Relaxed structures from a DFT study of a free-standing (001) film of 3 cation layers cut from brookite (Pbca) TiO2; indexed on a 9.2 × 5.4 × 5.1 Å cell, bare

They can include metastable forms, forms that only their symmetry keeps from distorting, and reference structures, such as a clean host or a free molecule. Many lattices were held, and may come from another functional. Learned potentials proposed many of the starting structures, and made any amorphous part.

A film (24 O and 12 Ti atoms), relaxed in r2SCAN+rVV10:
36
Lattice="5.4414 0 0 0 9.1668 0 0 0 21.7" pbc="T T F"
O 3.656 2.122 7.016
O 0.935 2.439 7.017
Ti 5.175 1.305 7.726
Ti 2.455 3.257 7.722
O 3.596 4.814 7.737
O 0.879 8.917 7.742
O 3.591 0.046 8.656
O 0.866 4.524 8.651
Ti 4.771 5.544 8.886
Ti 2.059 8.193 8.891
O 5.049 1.993 9.457
O 2.33 2.58 9.459
O 3.33 6.648 9.742
O 0.611 7.088 9.752
Ti 3.382 1.194 10.286
Ti 0.66 3.382 10.276
O 1.845 0.034 10.437
O 4.561 4.537 10.431
O 1.839 4.62 11.265
O 4.568 9.123 11.268
Ti 3.381 5.772 11.421
Ti 0.661 7.96 11.417
O 0.61 2.505 11.949
O 3.33 2.065 11.956
O 5.049 6.577 12.244
O 2.33 7.164 12.24
Ti 4.781 0.961 12.813
Ti 2.048 3.609 12.81
O 3.586 4.631 13.04
O 0.871 9.109 13.054
O 3.599 0.233 13.96
O 0.875 4.335 13.961
Ti 5.175 5.896 13.978
Ti 2.454 7.848 13.974
O 3.655 6.71 14.683
O 0.937 7.026 14.684

A film (24 O and 12 Ti atoms), relaxed in r2SCAN+rVV10:
36
Lattice="5.4414 0 0 0 9.1668 0 0 0 21.5" pbc="T T F"
O 4.93 6.576 6.991
O 2.21 7.19 6.993
O 0.915 1.71 7.058
O 3.636 2.883 7.057
Ti 4.72 1.635 7.802
Ti 2 2.959 7.8
Ti 0.999 6.335 7.994
Ti 3.72 7.428 7.996
O 3.813 0.092 8.067
O 1.094 4.504 8.06
O 2.732 6.484 9.338
O 0.011 7.276 9.338
O 4.811 2.113 9.538
O 2.09 2.483 9.537
O 4.571 4.615 10.377
O 1.85 9.147 10.378
Ti 3.194 1.137 10.558
Ti 0.473 3.457 10.559
Ti 3.194 5.721 10.942
Ti 0.473 8.04 10.942
O 4.571 0.031 11.123
O 1.85 4.564 11.122
O 4.811 6.696 11.962
O 2.091 7.067 11.963
O 2.732 1.901 12.162
O 0.011 2.693 12.162
O 3.813 4.675 13.434
O 1.094 9.087 13.44
Ti 0.999 1.751 13.506
Ti 3.72 2.844 13.504
Ti 4.721 6.218 13.698
Ti 2 7.543 13.699
O 0.915 6.294 14.442
O 3.636 7.466 14.443
O 4.93 1.992 14.509
O 2.21 2.606 14.508
